Relaxed structures from a DFT study of the reaction O-H* + VO(OiPr)3 → O-VO(OiPr)2* + iPrOH (first ligand exchange) on α-cristobalite SiO2(101) with 4.9 single silanols per nm²

They can include metastable forms and reference structures, such as a clean host or a free molecule. Learned potentials proposed many of the starting structures, and made any amorphous part.

A molecule (C9H21O4V), relaxed in r2SCAN+rVV10:
35
C9H21O4V
V -0.275 -0.444 0.362
O 0.406 0.673 -0.537
C -1.686 2.519 1.484
C -2.508 1.396 0.878
C -2.875 1.658 -0.572
O -1.811 0.157 0.994
H -1.42 2.284 2.515
H -0.769 2.664 0.908
H -2.252 3.452 1.475
H -3.424 1.259 1.465
H -3.443 0.822 -0.98
H -3.481 2.562 -0.652
H -1.97 1.794 -1.167
C 1.141 -2.175 -2.292
C -0.344 -2.218 -1.98
C -1.156 -1.303 -2.879
O -0.57 -1.888 -0.61
H 1.323 -2.509 -3.315
H 1.515 -1.155 -2.189
H 1.693 -2.824 -1.612
H -0.708 -3.247 -2.085
H -0.803 -0.274 -2.782
H -2.212 -1.341 -2.609
H -1.053 -1.607 -3.923
C 2.075 1.064 2.424
C 2.09 -0.42 2.104
C 3.108 -0.776 1.036
O 0.79 -0.854 1.709
H 3.047 1.38 2.806
H 1.318 1.285 3.177
H 1.854 1.638 1.522
H 2.309 -0.986 3.018
H 4.116 -0.527 1.373
H 3.071 -1.843 0.813
H 2.901 -0.217 0.121

A slab (C9H37O68Si32V), relaxed in r2SCAN+rVV10 with the first 40 atoms held:
147
Lattice="12.8567 0 0 -2.0524 12.6918 0 0 0 25" pbc="T T F"
H 7.08 2.814 6
H 3.353 5.987 6
H -0.375 9.16 6
H 8.755 12.333 6
H 1.73 0.184 6.474
H 10.859 3.357 6.474
H 7.132 6.53 6.474
H 3.405 9.703 6.474
O 5.86 1.102 7.332
O 2.133 4.275 7.332
O 11.262 7.448 7.332
O 7.535 10.621 7.332
Si 6.589 2.542 7.355
Si 2.862 5.715 7.355
Si -0.866 8.888 7.355
Si 8.264 12.061 7.355
Si 2.254 0.295 7.843
O 9.267 0.518 7.774
Si 11.383 3.467 7.843
O 5.539 3.691 7.774
Si 7.656 6.64 7.843
O 1.812 6.864 7.774
Si 3.929 9.813 7.843
O 10.941 10.037 7.774
O 0 2.816 7.898
O 9.129 5.989 7.898
O 5.402 9.162 7.898
O 1.675 12.335 7.898
Si 5.232 0.017 8.345
O 2.383 1.84 8.29
Si 1.505 3.19 8.345
O 11.512 5.013 8.29
Si 10.634 6.363 8.345
O 7.785 8.186 8.29
Si 6.907 9.536 8.345
O 4.058 11.358 8.29
O 7.806 2.577 8.414
O 4.078 5.75 8.414
O 0.351 8.923 8.414
O 9.481 12.096 8.414
Si 9.104 1.721 8.849
O 10.409 2.673 8.864
Si 5.379 4.893 8.852
O 6.682 5.848 8.863
Si 1.649 8.067 8.858
O 2.955 9.017 8.864
Si 10.774 11.24 8.852
O -0.771 12.184 8.867
O 5.281 0.632 9.834
O 1.536 3.786 9.844
O 10.685 6.997 9.824
O 6.929 10.17 9.827
O 8.891 1.16 10.348
O 10.507 10.697 10.349
O 5.193 4.329 10.353
O 1.448 7.528 10.371
O 9.263 5.254 11.183
Si 10.012 6.688 11.249
O 5.487 8.479 11.23
O 1.803 11.627 11.24
Si 4.629 0.359 11.281
O 0.122 2.073 11.269
Si 0.904 3.493 11.299
Si 6.27 9.897 11.268
O 3.604 1.562 11.607
O -0.128 4.695 11.638
O 8.946 7.851 11.585
O 5.253 11.092 11.632
Si 9.4 1.33 11.873
Si 5.674 4.523 11.888
Si 1.912 7.702 11.915
Si 11.024 10.811 11.877
O -0.35 10.183 11.955
O 10.863 0.686 12.052
O 7.156 3.924 12.109
O 3.392 7.103 12.13
O 9.528 2.884 12.308
O 5.77 6.084 12.297
Si 1.151 10.638 12.344
O 5.775 0.359 12.42
Si 12.395 1.063 12.405
O 2.066 3.513 12.423
Si 8.706 4.27 12.351
O 11.161 6.698 12.391
Si 4.939 7.465 12.377
O 1.989 9.25 12.383
O 7.447 9.885 12.381
O -1.718 12.343 12.391
Si 8.739 8.979 12.727
O 8.359 0.555 12.832
Si 3.41 2.673 12.775
O 4.641 3.721 12.829
Si -0.37 5.837 12.755
O 0.88 6.861 12.842
O 10.039 9.932 12.814
Si 5.061 12.219 12.786
O 12.553 1.841 13.82
O 8.92 5.022 13.79
O 5.123 8.179 13.834
O 1.198 11.446 13.753
H 9.818 4.972 14.146
O 8.392 8.229 14.135
H 3.247 0.971 14.185
O 3.27 1.938 14.209
O -0.697 5.125 14.188
H 8.61 7.287 14.178
H 6.027 8.206 14.176
O 4.962 11.526 14.246
H -0.402 4.209 14.273
H -0.661 8.651 14.31
H 4.672 10.607 14.273
H 0.53 11.141 14.407
H 7.596 11.614 14.466
H 0.132 1.374 14.564
H 10.19 1.261 15.146
O 9.472 11.712 15.183
C -0.579 8.992 15.35
H 1.577 9.214 15.271
O -0.787 10.42 15.282
C 8.06 11.815 15.436
H 1.012 7.644 15.846
H 10.21 8.587 15.813
O 0.938 0.523 15.877
C 9.796 0.542 15.865
H 8.715 0.67 15.928
C 0.817 8.717 15.875
V 10.977 11.613 16.045
H 11.32 7.244 16.125
H 7.87 9.774 16.101
H 1.951 2.225 16.244
C 11.203 8.328 16.184
C 7.618 10.778 16.445
H 6.537 10.844 16.571
H 3.425 0.298 16.727
H 10.234 0.744 16.846
C 1.571 1.394 16.844
H 0.904 9.062 16.907
H 11.283 8.633 17.229
H -0.284 2.385 17.332
H 8.096 10.952 17.41
C 2.733 0.665 17.487
O 10.723 11.275 17.57
C 0.543 1.886 17.842
H 3.281 1.34 18.146
H 0.318 12.514 18.08
H 0.147 1.053 18.426
H 1.003 2.601 18.526

A slab (C9H37O68Si32V), relaxed in r2SCAN+rVV10 with the first 40 atoms held:
147
Lattice="12.8567 0 0 -2.0524 12.6918 0 0 0 25" pbc="T T F"
H 7.08 2.814 6
H 3.353 5.987 6
H -0.375 9.16 6
H 8.755 12.333 6
H 1.73 0.184 6.474
H 10.859 3.357 6.474
H 7.132 6.53 6.474
H 3.405 9.703 6.474
O 5.86 1.102 7.332
O 2.133 4.275 7.332
O 11.262 7.448 7.332
O 7.535 10.621 7.332
Si 6.589 2.542 7.355
Si 2.862 5.715 7.355
Si -0.866 8.888 7.355
Si 8.264 12.061 7.355
Si 2.254 0.295 7.843
O 9.267 0.518 7.774
Si 11.383 3.467 7.843
O 5.539 3.691 7.774
Si 7.656 6.64 7.843
O 1.812 6.864 7.774
Si 3.929 9.813 7.843
O 10.941 10.037 7.774
O 0 2.816 7.898
O 9.129 5.989 7.898
O 5.402 9.162 7.898
O 1.675 12.335 7.898
Si 5.232 0.017 8.345
O 2.383 1.84 8.29
Si 1.505 3.19 8.345
O 11.512 5.013 8.29
Si 10.634 6.363 8.345
O 7.785 8.186 8.29
Si 6.907 9.536 8.345
O 4.058 11.358 8.29
O 7.806 2.577 8.414
O 4.078 5.75 8.414
O 0.351 8.923 8.414
O 9.481 12.096 8.414
Si 9.103 1.72 8.849
Si 5.38 4.893 8.849
O 10.409 2.671 8.865
O 6.681 5.85 8.862
Si 1.649 8.064 8.851
O 2.952 9.018 8.865
Si 10.777 11.238 8.853
O -0.774 12.189 8.867
O 5.237 0.664 9.825
O 1.544 3.806 9.835
O 10.694 7.006 9.821
O 6.915 10.168 9.831
O 8.893 1.153 10.347
O 5.212 4.306 10.341
O 1.442 7.475 10.342
O 10.552 10.675 10.351
O 9.293 5.269 11.193
Si 4.626 0.397 11.294
O 0.162 2.099 11.275
Si 0.927 3.527 11.296
Si 10.035 6.706 11.254
O 5.488 8.513 11.285
Si 6.283 9.921 11.294
O 1.831 11.647 11.255
O -0.12 4.713 11.639
O 8.978 7.874 11.595
O 3.589 1.57 11.692
O 5.293 11.132 11.676
Si 9.439 1.326 11.859
Si 5.722 4.523 11.863
Si 1.954 7.654 11.868
Si 11.077 10.808 11.877
O 10.904 0.67 12.008
O -0.297 10.185 12.001
O 7.198 3.906 12.086
O 3.422 7.019 12.056
O 5.839 6.089 12.233
O 9.58 2.882 12.281
Si 8.744 4.261 12.344
O 2.069 9.212 12.272
Si 1.234 10.596 12.331
O 5.82 0.434 12.378
Si 12.431 1.061 12.369
O 2.085 3.562 12.418
O 11.189 6.726 12.391
Si 4.95 7.432 12.372
O 7.481 9.903 12.384
O -1.668 12.35 12.352
Si 8.772 9.002 12.738
Si 3.43 2.739 12.813
O 4.688 3.751 12.822
Si -0.347 5.861 12.755
O 0.917 6.866 12.835
O 10.069 9.968 12.83
Si 5.08 12.285 12.8
O 8.427 0.56 12.857
O -0.252 1.797 13.807
O 8.951 4.987 13.796
O 1.411 11.298 13.783
O 5.033 8.043 13.871
H 9.854 4.955 14.142
O -0.684 5.168 14.195
H 8.624 7.313 14.189
H 5.903 8.278 14.213
O 8.456 8.263 14.156
O 3.351 2.167 14.318
H -0.313 4.288 14.337
H -0.766 8.701 14.337
O 4.887 11.672 14.287
H 0.724 11.062 14.435
H 8.168 11.732 14.378
H 4.002 11.344 14.481
H 12.467 1.219 14.586
H 2.746 1.459 14.567
H 10.168 1.507 15.075
H 1.546 9.051 15.21
O -0.721 10.47 15.306
C -0.622 9.026 15.374
C 8.138 11.468 15.437
H 8.62 10.499 15.573
H 7.089 11.382 15.725
H 4.795 0.644 15.846
H 0.863 7.553 15.839
O 10.2 12.647 15.8
C 0.765 8.64 15.852
H 10.159 8.769 15.899
C 10.223 1.204 16.123
H 11.183 7.361 16.195
C 11.141 8.451 16.246
O 2.204 0.274 16.339
C 8.828 12.537 16.256
V -1.182 11.82 16.363
H 9.203 1.154 16.506
H 2.483 11.722 16.544
H 10.77 1.963 16.684
H 3.418 2.623 16.738
C 4.559 0.1 16.762
H 0.92 8.992 16.875
C 3.228 0.561 17.321
H 11.276 8.755 17.285
H 8.87 12.243 17.311
H 5.35 0.283 17.492
C 3.19 2.043 17.632
O -1.419 11.297 17.832
H 2.208 2.333 18.008
H 0.923 12.676 18.218
H 3.932 2.273 18.399

A slab (C9H37O68Si32V), relaxed in r2SCAN+rVV10 with the first 40 atoms held:
147
Lattice="12.8567 0 0 -2.0524 12.6918 0 0 0 25" pbc="T T F"
H 7.08 2.814 6
H 3.353 5.987 6
H -0.375 9.16 6
H 8.755 12.333 6
H 1.73 0.184 6.474
H 10.859 3.357 6.474
H 7.132 6.53 6.474
H 3.405 9.703 6.474
O 5.86 1.102 7.332
O 2.133 4.275 7.332
O 11.262 7.448 7.332
O 7.535 10.621 7.332
Si 6.589 2.542 7.355
Si 2.862 5.715 7.355
Si -0.866 8.888 7.355
Si 8.264 12.061 7.355
Si 2.254 0.295 7.843
O 9.267 0.518 7.774
Si 11.383 3.467 7.843
O 5.539 3.691 7.774
Si 7.656 6.64 7.843
O 1.812 6.864 7.774
Si 3.929 9.813 7.843
O 10.941 10.037 7.774
O 0 2.816 7.898
O 9.129 5.989 7.898
O 5.402 9.162 7.898
O 1.675 12.335 7.898
Si 5.232 0.017 8.345
O 2.383 1.84 8.29
Si 1.505 3.19 8.345
O 11.512 5.013 8.29
Si 10.634 6.363 8.345
O 7.785 8.186 8.29
Si 6.907 9.536 8.345
O 4.058 11.358 8.29
O 7.806 2.577 8.414
O 4.078 5.75 8.414
O 0.351 8.923 8.414
O 9.481 12.096 8.414
Si 9.103 1.721 8.847
Si 5.381 4.894 8.847
O 10.41 2.671 8.865
O 6.68 5.852 8.861
Si 1.648 8.063 8.853
O 2.952 9.018 8.865
Si 10.778 11.239 8.852
O -0.772 12.189 8.866
O 5.219 0.629 9.841
O 1.562 3.815 9.828
O 10.69 7.008 9.82
O 6.918 10.168 9.833
O 8.889 1.153 10.344
O 5.219 4.304 10.337
O 1.439 7.478 10.344
O 10.554 10.685 10.354
O 0.188 2.08 11.234
O 9.285 5.274 11.188
Si 4.628 0.389 11.326
Si 0.931 3.52 11.277
Si 10.038 6.706 11.255
O 5.468 8.519 11.266
Si 6.277 9.919 11.293
O 1.83 11.641 11.358
O -0.142 4.685 11.605
O 8.988 7.877 11.607
O 3.602 1.578 11.709
O 5.294 11.136 11.68
Si 9.444 1.33 11.85
Si 5.727 4.533 11.857
Si 1.946 7.632 11.874
Si 11.068 10.818 11.882
O 10.913 0.678 11.985
O 3.423 7.012 12.048
O -0.315 10.181 12.022
O 7.199 3.908 12.092
O 5.85 6.102 12.213
Si 12.439 1.073 12.346
O 9.585 2.886 12.27
Si 8.746 4.264 12.342
O 2.038 9.183 12.312
O 5.839 0.444 12.392
O 2.078 3.566 12.409
O 11.196 6.707 12.386
Si 4.947 7.436 12.358
O 7.461 9.878 12.397
Si 1.209 10.57 12.402
O -1.667 12.36 12.365
Si -0.354 5.818 12.74
Si 8.771 9.003 12.75
Si 3.43 2.76 12.814
O 4.684 3.775 12.815
O 0.927 6.801 12.822
O 10.045 9.998 12.831
Si 5.097 12.288 12.807
O 8.446 0.56 12.856
O -0.259 1.856 13.762
O 8.962 4.985 13.794
O 5.036 8.048 13.857
O 1.354 11.218 13.881
H 9.871 4.96 14.128
H -0.382 4.172 14.237
O -0.698 5.083 14.158
H 8.631 7.316 14.201
H 5.906 8.289 14.193
O 8.496 8.272 14.179
O 3.366 2.22 14.327
O 4.924 11.677 14.298
H 8.32 11.771 14.347
H -0.181 8.467 14.431
H 0.665 11.013 14.541
H 4.065 11.287 14.491
H 12.44 1.317 14.566
H 2.704 1.6 14.653
H 10.973 8.53 14.918
H 10.116 1.564 14.966
C -0.867 8.382 15.277
C 8.263 11.527 15.41
H 8.83 10.613 15.591
H 7.214 11.346 15.65
H -0.777 7.372 15.682
O -0.661 10.719 15.751
O 12.242 0.198 15.868
H 4.8 0.914 15.872
C 10.1 1.278 16.019
H 1.62 9.341 16.057
C 8.802 12.674 16.237
H 9.056 1.145 16.307
C -0.518 9.399 16.339
O 2.187 0.691 16.44
H 10.529 2.087 16.613
H 2.407 12.046 16.644
V -1.173 12.216 16.565
H 3.528 3.001 16.657
C 4.549 0.428 16.815
C 0.894 9.252 16.868
H -1.233 9.342 17.167
H 1.018 8.27 17.327
H 8.798 12.414 17.301
C 3.257 0.992 17.374
H 5.36 0.597 17.526
C 3.296 2.49 17.591
H 1.104 10.011 17.623
H 2.338 2.849 17.969
O -1.423 11.833 18.075
H 3.002 0.487 18.313
H 4.067 2.73 18.325

A slab (C9H37O68Si32V), relaxed in r2SCAN+rVV10 with the first 40 atoms held:
147
Lattice="12.8567 0 0 -2.0524 12.6918 0 0 0 25" pbc="T T F"
H 7.08 2.814 6
H 3.353 5.987 6
H -0.375 9.16 6
H 8.755 12.333 6
H 1.73 0.184 6.474
H 10.859 3.357 6.474
H 7.132 6.53 6.474
H 3.405 9.703 6.474
O 5.86 1.102 7.332
O 2.133 4.275 7.332
O 11.262 7.448 7.332
O 7.535 10.621 7.332
Si 6.589 2.542 7.355
Si 2.862 5.715 7.355
Si -0.866 8.888 7.355
Si 8.264 12.061 7.355
Si 2.254 0.294 7.843
O 9.266 0.518 7.774
Si 11.383 3.467 7.843
O 5.539 3.691 7.774
Si 7.656 6.64 7.843
O 1.812 6.864 7.774
Si 3.929 9.813 7.843
O 10.942 10.037 7.774
O 0 2.816 7.898
O 9.129 5.989 7.898
O 5.402 9.162 7.898
O 1.675 12.335 7.898
Si 5.232 0.017 8.345
O 2.383 1.84 8.29
Si 1.505 3.19 8.345
O 11.512 5.013 8.29
Si 10.634 6.363 8.345
O 7.785 8.186 8.29
Si 6.907 9.536 8.345
O 4.058 11.358 8.29
O 7.806 2.577 8.414
O 4.078 5.75 8.414
O 0.351 8.923 8.414
O 9.48 12.096 8.414
Si 9.103 1.72 8.849
Si 5.38 4.893 8.849
O 10.41 2.671 8.866
O 6.681 5.85 8.863
Si 1.648 8.063 8.851
O 2.952 9.018 8.865
Si 10.778 11.238 8.853
O -0.774 12.19 8.867
O 5.234 0.666 9.823
O 1.545 3.81 9.834
O 10.695 7.006 9.821
O 6.917 10.168 9.832
O 8.891 1.155 10.347
O 5.209 4.308 10.342
O 1.44 7.474 10.341
O 10.561 10.677 10.354
O 9.294 5.275 11.197
Si 4.627 0.405 11.295
O 0.164 2.107 11.278
Si 0.93 3.535 11.296
Si 10.038 6.711 11.255
O 5.491 8.514 11.287
Si 6.286 9.923 11.296
O 1.832 11.655 11.267
O -0.117 4.721 11.64
O 8.984 7.882 11.596
O 3.592 1.58 11.691
O 5.295 11.134 11.675
Si 9.439 1.327 11.858
Si 5.722 4.525 11.863
Si 1.957 7.656 11.864
Si 11.082 10.816 11.88
O 10.906 0.672 12.001
O 3.425 7.017 12.049
O -0.292 10.193 12.018
O 7.199 3.907 12.08
O 5.842 6.091 12.232
O 9.581 2.883 12.28
Si 8.743 4.263 12.343
O 2.077 9.215 12.26
Si 1.243 10.598 12.34
O -1.664 12.36 12.35
O 5.829 0.445 12.369
Si 12.431 1.068 12.368
O 2.09 3.574 12.415
O 11.192 6.731 12.392
Si 4.95 7.432 12.371
O 7.483 9.904 12.387
Si 8.779 9.009 12.741
Si 3.43 2.745 12.816
O 4.691 3.753 12.826
Si -0.344 5.868 12.757
O 0.92 6.874 12.836
O 10.072 9.98 12.833
Si 5.082 12.288 12.798
O 8.432 0.559 12.859
O -0.263 1.802 13.808
O 8.945 4.986 13.797
O 1.434 11.28 13.8
O 5.026 8.04 13.872
H 9.846 4.951 14.147
O -0.679 5.177 14.198
H 8.628 7.315 14.185
H 5.892 8.287 14.214
O 8.475 8.268 14.16
O 3.337 2.17 14.317
H -0.302 4.301 14.342
O 4.875 11.671 14.282
H -0.803 8.71 14.373
H 0.741 11.053 14.45
H 3.998 11.31 14.448
H 8.085 11.712 14.402
H 12.443 1.222 14.581
H 2.723 1.464 14.551
H 10.123 1.485 15.087
H 1.528 9.012 15.215
O -0.698 10.486 15.326
C -0.636 9.04 15.405
C 8.082 11.452 15.462
H 8.56 10.48 15.588
H 7.042 11.376 15.78
O 10.163 12.615 15.767
H 0.817 7.533 15.856
C 0.746 8.622 15.868
H 10.145 8.834 15.952
C 10.206 1.19 16.134
O 2.149 0.364 16.233
H 11.142 7.41 16.263
C 11.124 8.502 16.296
V -1.191 11.857 16.34
C 8.802 12.517 16.259
H 9.198 1.154 16.55
H 3.728 1.558 16.606
H 2.424 11.884 16.568
H 10.778 1.947 16.674
H 0.924 8.973 16.887
C 3.169 0.799 17.161
H 11.275 8.82 17.329
H 8.87 12.228 17.314
C 2.024 12.32 17.484
O -1.42 11.374 17.825
H 1.474 11.553 18.036
H 1.864 2.236 18.093
H 2.86 12.654 18.1
C 2.525 1.419 18.383
H 1.951 0.672 18.934
H 3.296 1.819 19.043

A slab (H16O64Si32), relaxed in r2SCAN+rVV10 with the first 40 atoms held:
112
Lattice="12.8567 0 0 -2.0524 12.6918 0 0 0 25" pbc="T T F"
H 7.08 2.814 6
H 3.353 5.987 6
H -0.375 9.16 6
H 8.755 12.333 6
H 1.73 0.184 6.474
H 10.859 3.357 6.474
H 7.132 6.53 6.474
H 3.405 9.703 6.474
O 5.86 1.102 7.332
O 2.133 4.275 7.332
O 11.262 7.448 7.332
O 7.535 10.621 7.332
Si 6.589 2.542 7.355
Si 2.862 5.715 7.355
Si -0.866 8.888 7.355
Si 8.264 12.061 7.355
Si 2.254 0.294 7.843
O 9.266 0.518 7.774
Si 11.383 3.467 7.843
O 5.539 3.691 7.774
Si 7.656 6.64 7.843
O 1.812 6.864 7.774
Si 3.929 9.813 7.843
O 10.942 10.037 7.774
O 0 2.816 7.898
O 9.129 5.989 7.898
O 5.402 9.162 7.898
O 1.675 12.335 7.898
Si 5.232 0.017 8.345
O 2.383 1.84 8.29
Si 1.505 3.19 8.345
O 11.512 5.013 8.29
Si 10.634 6.363 8.345
O 7.785 8.186 8.29
Si 6.907 9.536 8.345
O 4.058 11.358 8.29
O 7.806 2.577 8.414
O 4.078 5.75 8.414
O 0.351 8.923 8.414
O 9.48 12.096 8.414
Si 10.78 11.239 8.849
Si 9.107 1.72 8.851
O 10.408 2.676 8.864
Si 5.376 4.892 8.855
O 6.679 5.847 8.864
Si 1.647 8.065 8.85
O 2.954 9.016 8.866
O -0.774 12.194 8.863
O 5.264 0.638 9.836
O 1.54 3.844 9.816
O 10.638 7.006 9.825
O 6.936 10.154 9.834
O 8.932 1.138 10.349
O 1.413 7.501 10.345
O 10.589 10.664 10.344
O 5.178 4.325 10.356
O 0.103 2.157 11.211
O 1.788 11.632 11.246
Si 4.611 0.365 11.282
Si 0.876 3.579 11.256
O 9.207 5.357 11.274
Si 9.995 6.772 11.285
O 5.479 8.505 11.284
Si 6.291 9.907 11.288
O 3.59 1.563 11.639
O -0.151 4.77 11.606
O 8.989 7.981 11.645
O 5.274 11.125 11.614
Si 9.435 1.367 11.872
Si 5.669 4.505 11.891
Si 1.935 7.656 11.868
Si 11.093 10.874 11.868
O 3.406 7.016 12.005
O 10.903 0.748 12.121
O 7.143 3.887 12.094
O -0.3 10.228 12.08
O 9.539 2.93 12.241
O -1.616 12.44 12.236
O 5.776 6.063 12.307
O 2.082 9.213 12.296
O 5.767 0.359 12.419
Si 12.453 1.121 12.356
O 2.045 3.586 12.374
Si 8.677 4.292 12.382
O 11.182 6.777 12.382
Si 4.925 7.429 12.369
O 7.441 9.926 12.419
Si 1.239 10.591 12.367
O 8.388 0.582 12.833
Si 3.352 2.716 12.754
O 4.634 3.695 12.837
Si -0.377 5.893 12.755
O 0.91 6.871 12.84
Si 8.795 9.11 12.8
O 10.041 10.136 12.838
Si 5.084 12.259 12.75
O -0.177 1.81 13.816
O 1.407 11.28 13.837
O 8.812 4.921 13.869
O 5.106 8.024 13.869
H 4.869 8.942 14.031
H 0.73 1.778 14.154
O 2.967 2.031 14.183
H 9.702 5.085 14.204
O -0.725 5.175 14.171
O 4.861 11.521 14.195
H -0.41 4.274 14.303
O 8.683 8.473 14.279
H 2.253 11.152 14.277
H 3.373 1.185 14.395
H 8.026 7.788 14.425
H 5.565 11.606 14.841

A slab (C6H29O67Si32V), relaxed in r2SCAN+rVV10 with the first 40 atoms held:
135
Lattice="12.8567 0 0 -2.0524 12.6918 0 0 0 25" pbc="T T F"
H 7.08 2.814 6
H 3.353 5.987 6
H -0.375 9.16 6
H 8.755 12.333 6
H 1.73 0.184 6.474
H 10.859 3.357 6.474
H 7.132 6.53 6.474
H 3.405 9.703 6.474
O 5.86 1.102 7.332
O 2.133 4.275 7.332
O 11.262 7.448 7.332
O 7.535 10.621 7.332
Si 6.589 2.542 7.355
Si 2.862 5.715 7.355
Si -0.866 8.888 7.355
Si 8.264 12.061 7.355
Si 2.254 0.295 7.843
O 9.267 0.518 7.774
Si 11.383 3.467 7.843
O 5.539 3.691 7.774
Si 7.656 6.64 7.843
O 1.812 6.864 7.774
Si 3.929 9.813 7.843
O 10.941 10.037 7.774
O 0 2.816 7.898
O 9.129 5.989 7.898
O 5.402 9.162 7.898
O 1.675 12.335 7.898
Si 5.232 0.017 8.345
O 2.383 1.84 8.29
Si 1.505 3.19 8.345
O 11.512 5.013 8.29
Si 10.634 6.363 8.345
O 7.785 8.186 8.29
Si 6.907 9.536 8.345
O 4.058 11.358 8.29
O 7.806 2.577 8.414
O 4.078 5.75 8.414
O 0.351 8.923 8.414
O 9.481 12.096 8.414
Si 9.109 1.721 8.85
Si 10.774 11.238 8.847
O 10.408 2.679 8.862
Si 5.378 4.891 8.855
O 6.68 5.846 8.864
Si 1.649 8.065 8.852
O 2.953 9.019 8.865
O -0.773 12.186 8.866
O 5.255 0.644 9.838
O 1.53 3.84 9.816
O 10.676 7.004 9.823
O 6.925 10.159 9.834
O 10.516 10.664 10.334
O 8.947 1.149 10.35
O 5.192 4.311 10.353
O 1.445 7.494 10.351
O 0.143 2.108 11.218
O 9.22 5.321 11.21
O 1.784 11.632 11.21
Si 4.62 0.361 11.296
Si 0.885 3.548 11.258
Si 10.008 6.735 11.259
O 5.512 8.484 11.28
Si 6.291 9.904 11.294
O -0.165 4.722 11.619
O 8.986 7.93 11.608
O 3.599 1.55 11.691
O 5.28 11.108 11.653
Si 11.058 10.827 11.847
Si 9.438 1.362 11.879
Si 5.681 4.503 11.887
Si 1.937 7.663 11.884
O -0.331 10.165 11.944
O 10.908 0.746 12.13
O 7.161 3.897 12.114
O 3.412 7.053 12.083
O 9.559 2.928 12.261
O 5.789 6.063 12.282
O 2.034 9.221 12.312
Si 1.183 10.591 12.294
O -1.643 12.379 12.266
O 5.774 0.335 12.429
Si 12.465 1.087 12.368
O 2.061 3.589 12.361
Si 8.702 4.29 12.354
O 11.165 6.735 12.391
Si 4.948 7.438 12.389
O 7.469 9.918 12.402
Si -0.378 5.862 12.749
O 8.374 0.605 12.821
Si 3.361 2.724 12.787
O 4.655 3.696 12.844
O 0.901 6.848 12.827
Si 8.778 9.046 12.765
O 10.056 10.038 12.843
Si 5.097 12.243 12.799
O 1.254 11.336 13.728
O -0.147 1.786 13.82
O 8.911 4.998 13.814
O 5.062 8.087 13.871
H 0.769 1.778 14.138
O 2.932 2.132 14.232
H 9.815 4.958 14.157
O -0.723 5.158 14.18
H 8.691 7.375 14.243
H 5.943 8.259 14.221
O 8.491 8.317 14.191
H -0.37 4.273 14.324
O 5.046 11.628 14.288
H 4.46 10.895 14.516
H 6.102 1.796 14.699
H 3.496 1.531 14.751
H -0.866 9.038 14.773
H 0.804 8.522 15.117
V 1.685 11.363 15.447
C -0.195 8.64 15.54
O 2.871 10.345 15.718
C 5.949 2.014 15.757
H 5.227 2.828 15.848
H -0.553 7.649 15.827
O 4.257 0.308 15.875
H 6.9 2.35 16.172
O 0.282 10.869 16.358
H 4.166 12.678 16.402
C 5.477 0.783 16.503
H 10.6 10.084 16.628
C -0.176 9.559 16.749
C -1.545 9.729 17.374
H 0.541 9.185 17.49
H 10.959 8.768 17.754
C 5.175 1.049 17.963
H 4.403 1.814 18.059
H -1.512 10.44 18.199
H 4.833 0.14 18.461
H 6.076 1.4 18.469
